Relaxed surfaces of YScBi2O8 (C2/c)

Miller indices refer to the conventional cell with roughly a = 10.2 Å, b = 11.4 Å, c = 5.4 Å, beta = 94.2°. A slab's termination, or an adsorbate's site, needn't be the most stable one. Unless it was free, the lattice is the bulk crystal's, which may come from another functional.

A (22-1) slab (16 Bi, 64 O, 8 Sc and 8 Y atoms), relaxed in r2SCAN:
96
Lattice="7.6389 0 0 -1.4649 12.8601 0 0 0 27.6545" pbc="T T F"
O 4.998 9.931 7.683
O 3.923 7.03 7.996
O 5.29 0.006 8.182
O 0.463 1.338 8.215
O 2.094 3.914 8.241
O 0.465 6.515 8.314
O 1.982 10.26 8.744
Sc 6.175 1.71 8.79
O 6.415 3.844 8.755
Bi 5.499 8.149 8.751
O 4.161 2.501 8.975
Y 1.954 7.967 9.043
O -0.288 9.016 9.042
Bi 3.887 11.063 9.037
Bi 2.181 1.907 9.094
Y 4.267 4.82 9.106
Bi 0.525 4.796 9.351
Sc 0.15 11.015 9.472
O 5.665 6.426 9.897
O 5.842 11.645 9.947
O 1.036 12.855 9.853
O 2.486 5.817 10.143
O 4.13 9.041 10.051
O 1.136 3.029 10.545
O 6.189 1.458 10.816
O 3.47 11.519 11.117
O 4.886 4.354 11.324
O 1.755 8.193 11.302
O 0.144 5.555 11.366
O 0.359 10.753 11.439
Bi 5.333 12.476 11.826
Sc 5.834 6.171 11.917
O 3.217 1.829 11.954
O 6.241 8.234 12.056
Bi 2.052 6.139 12.174
Y 1.643 12.457 12.164
Bi 5.097 2.571 12.286
Y 4.044 9.146 12.303
O 0.913 0.507 12.362
O 3.929 6.909 12.456
Sc 1.311 2.567 12.562
Bi 0.357 9.069 12.631
O 5.368 10.821 13.023
O 7 3.19 13.108
O 2.251 4.341 13.106
O 5.375 0.551 13.151
O 2.209 10.097 13.323
O 0.956 7.277 13.643
O 5.942 5.813 14.012
O 4.689 2.993 14.332
O 4.647 8.749 14.548
O -0.102 9.9 14.546
O 1.523 12.539 14.503
O 1.53 2.269 14.631
Bi 6.541 4.021 15.024
Sc 5.587 10.523 15.092
O 2.97 6.181 15.199
O 5.985 12.582 15.292
Y 2.854 3.944 15.351
Bi 1.802 10.518 15.368
Y 5.255 0.633 15.491
Bi 4.846 6.951 15.481
O 0.658 4.855 15.598
Sc 1.065 6.919 15.738
O 3.681 11.261 15.7
Bi 1.565 0.614 15.828
O 6.539 2.337 16.216
O 6.754 7.535 16.289
O 2.012 8.736 16.331
O 5.143 4.896 16.352
O 3.428 1.571 16.538
O 0.71 11.632 16.839
O 5.763 10.061 17.11
O 4.412 7.273 17.512
O 2.768 4.049 17.604
O 1.056 1.444 17.707
O 5.862 0.235 17.801
O 1.234 6.663 17.758
Sc 6.749 2.075 18.182
Bi 6.374 8.294 18.304
Y 2.632 8.27 18.549
Bi 3.012 2.027 18.617
O -0.453 4.074 18.613
Y 4.944 5.123 18.612
Bi 4.717 11.183 18.561
O 2.738 10.588 18.679
O 4.916 2.83 18.91
Bi 1.399 4.941 18.904
O 0.484 9.245 18.899
Sc 0.723 11.38 18.865
O 6.433 6.574 19.34
O 4.804 9.175 19.414
O -1.204 11.752 19.44
O 3.073 0.224 19.472
O 2.975 6.06 19.658
O 1.9 3.159 19.972

A (221) slab (16 Bi, 64 O, 8 Sc and 8 Y atoms), relaxed in r2SCAN:
96
Lattice="7.6389 0 0 0.4774 13.5051 0 0 0 28.7813" pbc="T T F"
O 6.43 5.016 8.416
O 7.141 3.871 8.538
O 1.674 13.002 8.898
O 6.863 9.07 9.041
O 3.895 10.433 8.975
O 3.107 2.796 9.229
O 5.625 12.763 9.322
O 1.079 6.353 9.521
Bi 1.585 4.257 9.729
Bi 5.786 10.633 9.737
Sc 2.107 11.075 9.735
Y 3.004 0.63 9.887
Bi 3.107 7.49 9.902
Y 5.146 3.876 9.953
Bi 7.055 0.06 10.099
O 3.424 5.29 10.23
Sc 6.984 7.305 10.177
O 7.721 11.472 10.322
O 5.602 1.707 10.362
O 0.935 1.329 10.744
O 5.082 7.701 10.675
O 1.912 9.287 10.701
O 6.677 5.212 11.034
O 2.993 12.181 11.136
O 1.574 3.827 11.724
O 5.525 10.46 11.742
O 3.324 1.213 11.991
O 7.327 7.979 12.04
O 2.818 7.276 12.127
O 6.855 13.411 12.149
O 4.789 3.69 12.286
Bi 5.23 1.618 12.647
Sc 1.432 1.948 12.673
Bi 1.442 8.806 12.693
Y 5.1 8.448 12.787
Y 2.976 5.08 12.901
O 7.1 2.644 13.025
Bi 6.714 4.748 13.028
O 0.984 10.893 12.962
Sc 6.645 11.553 13.163
Bi 2.889 11.845 13.157
O 5.206 6.223 13.428
O 3.306 9.781 13.422
O 1.351 0.111 13.709
O 0.803 5.577 13.732
O 4.776 12.371 13.708
O 2.403 3.062 14.127
O 6.441 9.711 14.125
O 4.989 1.407 14.654
O 1.428 8.264 14.656
O 7.067 12.397 15.049
O 6.041 4.359 15.072
O 3.093 5.604 15.074
O 4.563 8.194 15.359
O 2.664 11.752 15.353
Bi 4.98 6.13 15.624
Sc 1.225 6.422 15.618
O 0.292 1.826 15.756
O 6.885 7.082 15.819
Bi 1.155 13.226 15.753
Y 4.894 12.894 15.88
Y 2.769 9.527 15.995
Sc 5.96 2.521 16.108
Bi 2.162 2.852 16.134
Bi 6.428 9.169 16.088
O 2.603 0.78 16.495
O 1.014 4.563 16.633
O 0.542 9.996 16.742
O 5.051 10.699 16.654
O 4.068 3.257 16.79
O 2.344 7.515 17.04
O 5.818 0.643 17.057
O 4.876 5.794 17.645
O 1.192 12.763 17.747
O 6.457 3.14 18.037
O 5.957 8.687 18.08
O 2.788 10.274 18.106
O 1.79 2.763 18.42
O 7.787 6.502 18.459
Sc 0.886 10.67 18.605
O 4.445 12.684 18.551
Bi 0.337 4.41 18.682
Y 2.246 0.594 18.828
Y 4.388 3.839 18.894
Bi 4.762 10.484 18.879
Sc 5.762 6.9 19.046
Bi 2.083 7.342 19.044
Bi 5.807 0.213 19.052
O 6.791 11.621 19.261
O 2.245 5.212 19.46
O 4.285 1.674 19.552
O 1.007 8.905 19.741
O 3.974 7.542 19.806
O 6.195 4.973 19.883
O 0.251 0.599 20.244
O 1.44 12.958 20.365

A (310) slab (16 Bi, 64 O, 8 Sc and 8 Y atoms), relaxed in r2SCAN with the first 52 atoms held:
96
Lattice="5.4018 0 0 0.3491 17.9253 0 0 0 30.6724" pbc="T T F"
O 2.95 1.386 11.941
O 5.392 10.531 11.904
O 0.708 3.304 12.326
O 3.15 12.449 12.289
O 3.428 4.345 12.536
O 0.449 13.172 12.501
Sc 4.4 8.85 12.68
Bi 4.427 17.583 12.769
O 0.786 5.953 13.199
O 2.691 14.996 13.21
Y 1.7 10.959 13.298
Bi 1.377 1.673 13.359
O 3.487 7.146 13.548
O 5.373 15.985 13.595
O 0.727 8.858 13.856
O 2.613 17.697 13.904
Bi 4.373 5.245 14.092
O 3.409 9.847 14.241
Y 4.4 13.884 14.154
O 4.965 0.964 14.252
Bi 1.673 7.26 14.682
Sc 1.7 15.993 14.771
O 2.323 2.572 14.916
O 0.249 11.671 14.95
O 5.043 3.614 15.125
O 2.95 12.394 15.162
O 2.801 5.532 15.51
O 0.708 14.312 15.548
O 5.502 6.255 15.722
O 3.428 15.353 15.757
Sc 4.051 1.932 15.902
Bi 4.078 10.665 15.99
O 2.342 8.078 16.431
O 0.786 16.961 16.42
Y 1.35 4.041 16.519
Bi 1.377 12.68 16.58
O 3.138 0.228 16.769
O 5.024 9.068 16.816
O 0.378 1.94 17.077
O 2.264 10.78 17.125
Bi 4.373 16.253 17.314
Y 4.051 6.966 17.375
O 3.06 2.929 17.462
O 4.965 11.972 17.474
Bi 1.323 0.343 17.903
Sc 1.35 9.076 17.992
O 2.323 13.58 18.137
O 5.302 4.753 18.172
O 5.043 14.621 18.346
O 2.601 5.476 18.383
O 2.801 16.539 18.732
O 0.359 7.394 18.769
Bi 4.293 0.678 7.742
O 3.407 17.001 8.404
Bi 1.59 3.57 8.606
O 0.549 17.23 8.571
O 3.058 1.769 9.102
O 0.357 1.923 9.157
Sc 4.719 15.91 9.544
O 1.181 12.946 9.94
Y 1.705 0.062 9.978
O 0.331 4.566 10.023
O 2.884 4.27 10.068
O 3.797 14.14 10.219
O 1.1 15.82 10.62
Y 4.401 2.86 10.807
O 1.872 8.314 10.884
Bi 4.79 12.267 10.852
O 3.732 16.791 11.034
O 0.647 8.005 11.222
Bi 2.019 14.209 11.429
Sc 1.63 4.874 11.548
O 0.247 0.662 11.731
O 2.547 9.297 11.682
O 5.504 17.263 18.941
O 3.204 8.628 18.99
Sc 4.121 13.051 19.125
Bi 3.732 3.716 19.243
O 5.104 9.92 19.45
O 2.019 1.134 19.639
Bi 0.961 5.659 19.82
O 3.879 9.611 19.788
Y 1.35 15.066 19.865
O 4.651 2.105 20.052
O 1.954 3.785 20.453
O 5.42 13.359 20.649
O 2.867 13.656 20.605
O 4.57 4.979 20.732
Y 4.046 17.863 20.695
Sc 1.032 2.015 21.129
O 5.394 16.003 21.515
O 2.692 16.157 21.571
O 5.202 0.695 22.101
Bi 4.161 14.356 22.066
O 2.344 0.925 22.269
Bi 1.458 17.247 22.931

A (201) slab (12 Bi, 48 O, 6 Sc and 6 Y atoms), relaxed in r2SCAN with the first 40 atoms held:
72
Lattice="9.5553 0 0 2.6721 9.1741 0 0 0 28.2792" pbc="T T F"
Sc 7.534 1 11.471
Bi 1.446 2.398 11.456
Y 4.386 5.196 11.471
Bi 7.895 7.236 11.486
O 6.678 5.481 11.559
O 7.935 3.046 11.734
O 4.449 7.568 11.678
O 9.61 0.818 11.856
O 8.921 5.917 12.865
O 10.596 3.689 12.987
O 7.2 8.341 13.043
O 2.298 1.253 13.162
Bi 3.753 8.673 13.235
Y 4.59 1.539 13.25
O 5.505 3.659 13.338
Bi 7.53 4.337 13.266
Sc 10.997 5.735 13.25
O 6.885 0.935 13.457
O 3.518 5.547 13.513
O 11.403 7.779 13.635
O 6.55 5.691 14.645
O 8.396 3.36 14.822
O 4.879 7.922 14.766
O 0.22 0.636 14.941
Y 1.135 2.757 15.029
Bi 4.644 4.797 15.045
Sc 6.955 7.735 15.029
Bi 10.423 9.133 15.014
O 3.427 3.042 15.117
O 10.753 5.129 15.236
O 4.684 0.607 15.292
O 9.031 7.553 15.414
O 5.67 3.478 16.424
O 7.345 1.25 16.545
O 3.949 5.902 16.601
O 11.274 7.988 16.72
Bi 4.279 1.898 16.824
Sc 7.746 3.295 16.808
Bi 10.057 6.233 16.793
Y 4.011 8.273 16.808
O 2.819 8.047 9.123
O 5.885 6.972 9.281
O 8.397 2.027 9.566
Bi 4.415 2.09 9.618
O 9.538 2.871 9.649
Bi 10.826 6.713 9.597
O 5.355 3.995 9.695
O 6.695 8.042 9.802
Sc 4.521 8.406 9.84
Y 7.53 4.17 9.856
O 8.658 5.992 9.939
O 2.326 1.195 9.987
O 9.824 8.158 10.935
O 5.53 1.262 11.149
O 2.164 5.731 11.231
O 3.47 3.067 11.362
O 2.255 1.228 16.917
O 6.233 7.739 17.049
O 9.751 3.033 17.13
O 8.129 5.312 17.344
O 3.4 3.101 18.292
O 9.295 7.478 18.341
Y 7.751 0.126 18.423
Sc 3.876 5.064 18.439
O 1.703 5.427 18.477
O 0.37 0.3 18.584
O 5.742 1.425 18.63
Bi 1.31 2.206 18.661
O 6.884 2.268 18.713
Bi 7.126 6.756 18.682
O 2.513 6.497 18.998
O 5.578 5.423 19.156

A (110) slab (16 Bi, 64 O, 8 Sc and 8 Y atoms), relaxed in r2SCAN with the first 44 atoms held:
96
Lattice="7.6389 0 0 -0.4938 10.7923 0 0 0 30.4333" pbc="T T F"
O 5.743 2.976 12.628
O 5.496 8.372 12.628
O 1.886 5.244 12.802
O 1.639 10.64 12.802
Y 4.416 1.204 13.014
Y 4.169 6.601 13.014
Bi 0.712 1.357 13.32
O 2.575 2.572 13.299
Bi 0.465 6.754 13.32
O 2.328 7.968 13.299
O 6.599 0.331 13.395
O 6.352 5.727 13.395
O 0.254 3.153 14.397
O 0.007 8.549 14.397
Sc 5.943 3.978 14.464
O 4.047 4.884 14.458
Sc 5.696 9.374 14.464
O 3.8 10.28 14.458
Bi 2.165 4.128 14.706
Bi 1.918 9.524 14.706
O 5.026 2.206 15.087
O 4.779 7.602 15.087
O 1.31 0.497 15.217
O 1.064 5.893 15.217
O 6.082 4.899 16.367
O 5.835 10.295 16.367
O 2.366 3.191 16.497
O 2.119 8.587 16.497
Bi 5.227 1.269 16.879
Bi 4.981 6.665 16.879
O 3.345 0.512 17.126
Sc 1.449 1.418 17.12
O 3.098 5.908 17.126
Sc 1.203 6.814 17.12
O 7.138 2.244 17.187
O 6.891 7.64 17.187
O 0.793 5.065 18.189
O 0.546 10.461 18.189
O 4.817 2.824 18.285
Bi 6.68 4.039 18.264
O 4.57 8.22 18.285
Bi 6.434 9.435 18.264
Y 2.976 4.192 18.57
Y 2.729 9.588 18.57
O 2.626 7.697 8.122
O 5.221 4.622 8.806
O 1.489 7.79 8.828
O 4.751 10.148 8.797
O 2.178 2.205 9.025
Bi 3.945 6.238 9.307
Bi 3.948 0.894 9.419
O 1.746 10.521 9.434
O 6.147 1.891 9.512
O 2.017 5.369 9.535
O 5.928 7.347 9.51
Sc 0.544 1.003 9.615
Sc 0.207 6.316 9.67
O -0.436 10.003 10.537
O -0.113 4.54 10.588
Bi 5.367 9.082 10.643
Bi 5.701 3.619 10.654
O 3.601 7.757 10.82
O 3.924 2.337 10.942
Y 2.086 3.736 10.998
Y 1.774 9.114 11.07
O 4.233 5.105 11.209
O 3.882 10.497 11.262
O 0.703 1.966 11.355
O 0.424 7.355 11.357
O 5.524 0.136 18.818
O 5.256 5.524 18.794
O 1.605 2.445 18.899
O 1.401 7.806 18.981
O 6.819 3.249 20.164
O 6.532 8.701 20.164
O 2.83 5.64 20.336
O 3.134 0.321 20.537
Y 5.154 6.971 20.582
O 3.502 3.024 20.71
Y 5.336 1.546 20.795
Bi 1.673 1.705 20.759
O 3.274 8.313 20.861
O 7.291 6.054 21.02
Bi 1.386 7.157 20.954
O 0.011 0.685 21.23
Sc 6.853 4.166 21.98
Sc 6.71 9.555 21.962
Bi 3.162 4.539 22.104
O 5.041 5.336 22.127
O 1.316 3.285 22.185
O 0.893 8.699 22.214
O 4.93 10.656 22.18
O 5.676 2.812 22.532
O 5.427 8.113 22.593
O 2.06 6.111 22.841
Bi 3.614 9.179 22.767

A (110) slab (8 Bi, 32 O, 4 Sc and 4 Y atoms), relaxed in r2SCAN:
48
Lattice="5.4018 0 0 0.3491 7.6309 0 0 0 29.2825" pbc="T T F"
O 1.047 5.354 7.647
O 2.785 1.627 7.936
O 5.422 2.395 8.218
Bi 4.783 4.331 8.328
O 3.747 6.235 8.266
Sc 4.261 0.599 8.411
O 0.686 0.072 9.448
Bi 1.999 5.929 9.511
O 3.163 4.008 9.617
Y 1.751 2.139 9.75
O 0.457 4.525 10.117
O 3.394 0.691 10.271
O 2.684 5.882 11.446
O 0.254 2.102 11.639
Y 4.388 4.468 11.918
Bi 4.095 0.761 12.187
O 2.971 2.677 12.15
O 5.376 6.588 12.257
O 2.272 0.385 13.253
O 0.725 4.253 13.31
Sc 1.7 6.112 13.311
Bi 1.385 2.334 13.529
O 3.429 5.127 13.949
O 4.976 1.328 14.078
O 0.775 6.303 15.205
O 2.322 2.504 15.333
Bi 4.366 5.296 15.753
Sc 4.051 1.519 15.972
O 5.026 3.378 15.973
O 3.479 7.245 16.03
O 0.375 1.043 17.026
O 2.78 4.954 17.132
Bi 1.656 6.87 17.096
Y 1.363 3.163 17.365
O 5.497 5.529 17.644
O 3.067 1.749 17.837
O 2.357 6.94 19.012
O 5.294 3.106 19.165
Y 4 5.492 19.532
O 2.588 3.623 19.666
Bi 3.752 1.702 19.772
O 5.065 7.559 19.834
Sc 1.49 7.032 20.871
O 2.004 1.396 21.016
Bi 0.968 3.3 20.954
O 0.329 5.236 21.065
O 2.966 6.004 21.347
O 4.704 2.277 21.636

A (22-1) slab (24 Bi, 96 O, 12 Sc and 12 Y atoms), relaxed in r2SCAN with the first 48 atoms held:
144
Lattice="7.6389 0 0 -1.4649 12.8601 0 0 0 34.0046" pbc="T T F"
O 5.958 5.804 14
O 4.694 2.998 14.33
O 1.516 12.545 14.495
O 1.526 2.277 14.635
O 4.655 8.743 14.555
O -0.116 9.915 14.554
Bi 6.557 3.993 15.027
Sc 5.572 10.543 15.094
O 2.975 6.174 15.207
O 5.982 12.586 15.259
Y 2.852 3.936 15.365
Bi 1.794 10.522 15.377
Y 5.264 0.656 15.465
Bi 4.857 6.931 15.452
O 0.67 4.867 15.571
O 3.677 11.279 15.623
Sc 1.079 6.91 15.735
Bi 1.559 0.6 15.802
O 6.59 2.316 16.195
O 5.136 4.908 16.334
O 6.767 7.538 16.275
O 1.996 8.71 16.274
O 3.423 1.595 16.5
O 0.693 11.649 16.83
O 5.711 10.168 17.175
O 4.447 7.362 17.505
O 5.873 0.246 17.73
O 1.102 1.418 17.729
O 2.734 4.048 17.67
O 1.279 6.64 17.81
Bi 6.31 8.356 18.202
Sc 6.79 2.046 18.269
O -0.439 4.089 18.434
O 2.728 10.537 18.382
Y 2.606 8.3 18.54
Bi 3.012 2.025 18.552
Y 5.017 5.02 18.64
Bi 4.61 11.295 18.627
O 0.423 9.23 18.746
O 4.895 2.782 18.798
Sc 0.832 11.273 18.911
Bi 1.312 4.963 18.977
O 3.214 0.213 19.449
O 6.344 6.679 19.37
O 4.889 9.272 19.509
O -1.118 11.901 19.45
O 3.176 5.958 19.675
O 1.911 3.152 20.005
O 4.996 9.937 7.686
O 3.917 7.035 7.997
O 5.286 0.007 8.179
O 0.463 1.338 8.213
O 2.093 3.915 8.237
O 0.466 6.515 8.317
O 1.978 10.26 8.746
Sc 6.175 1.71 8.787
O 6.413 3.845 8.753
Bi 5.494 8.152 8.751
O 4.16 2.503 8.978
Y 1.951 7.968 9.05
O -0.292 9.016 9.044
Bi 3.881 11.066 9.039
Bi 2.182 1.906 9.09
Y 4.265 4.822 9.104
Bi 0.524 4.795 9.35
Sc 0.145 11.015 9.475
O 5.662 6.429 9.895
O 5.838 11.648 9.947
O 1.033 12.855 9.853
O 2.486 5.817 10.146
O 4.126 9.042 10.055
O 1.139 3.03 10.543
O 6.189 1.459 10.81
O 3.468 11.519 11.118
O 4.884 4.358 11.318
O 1.749 8.189 11.31
O 0.143 5.553 11.366
O 0.354 10.751 11.44
Bi 5.333 12.478 11.825
Sc 5.835 6.172 11.912
O 3.217 1.83 11.953
O 6.239 8.234 12.065
Bi 2.05 6.137 12.178
Y 1.641 12.457 12.163
Bi 5.097 2.576 12.279
Y 4.038 9.148 12.306
O 0.913 0.511 12.362
O 3.927 6.909 12.47
Sc 1.313 2.57 12.559
Bi 0.354 9.072 12.644
O 5.366 10.82 13.022
O 5.373 0.556 13.139
O 7.002 3.188 13.095
O 2.261 4.339 13.112
O 2.197 10.092 13.325
O 0.955 7.272 13.652
O 6.915 1.684 20.352
O 4.207 11.725 20.679
O 5.608 4.618 20.892
O 0.868 5.768 20.909
O 2.496 8.4 20.866
O 1.039 10.996 20.982
Sc 6.557 6.386 21.446
Bi 6.051 12.744 21.361
O 3.942 2.047 21.534
O -0.682 8.445 21.643
Bi 2.772 6.38 21.725
Y 2.367 12.668 21.699
Bi 5.82 2.819 21.827
Y 4.763 9.359 21.842
O 1.63 0.722 21.94
Sc 2.034 2.784 22.092
O 4.652 7.126 22.051
Bi 1.071 9.338 22.179
O 0.087 3.404 22.638
O 6.05 11.065 22.565
O 6.12 0.767 22.694
O 2.985 4.598 22.687
O 2.936 10.298 22.886
O 1.681 7.497 23.195
O 6.731 5.926 23.462
O 5.383 3.139 23.858
O 2.279 12.775 23.95
O 2.207 2.527 24.109
O 0.566 10.168 24.058
O 5.371 8.961 24.152
Sc 6.26 10.801 24.529
Bi -0.294 4.161 24.655
Y 3.605 4.135 24.9
Bi 5.687 7.05 24.914
Y 5.919 0.988 24.955
O 3.71 6.453 25.027
Bi 2.524 10.75 24.965
O -0.942 12.8 24.961
Sc 1.695 7.247 25.218
Bi 2.376 0.804 25.254
O 1.456 5.112 25.251
O 4.427 11.556 25.259
O -0.235 2.441 25.687
O 5.777 5.041 25.768
O -0.233 7.618 25.792
O 2.584 8.949 25.825
O 3.952 1.921 26.008
O 1.409 11.88 26.318
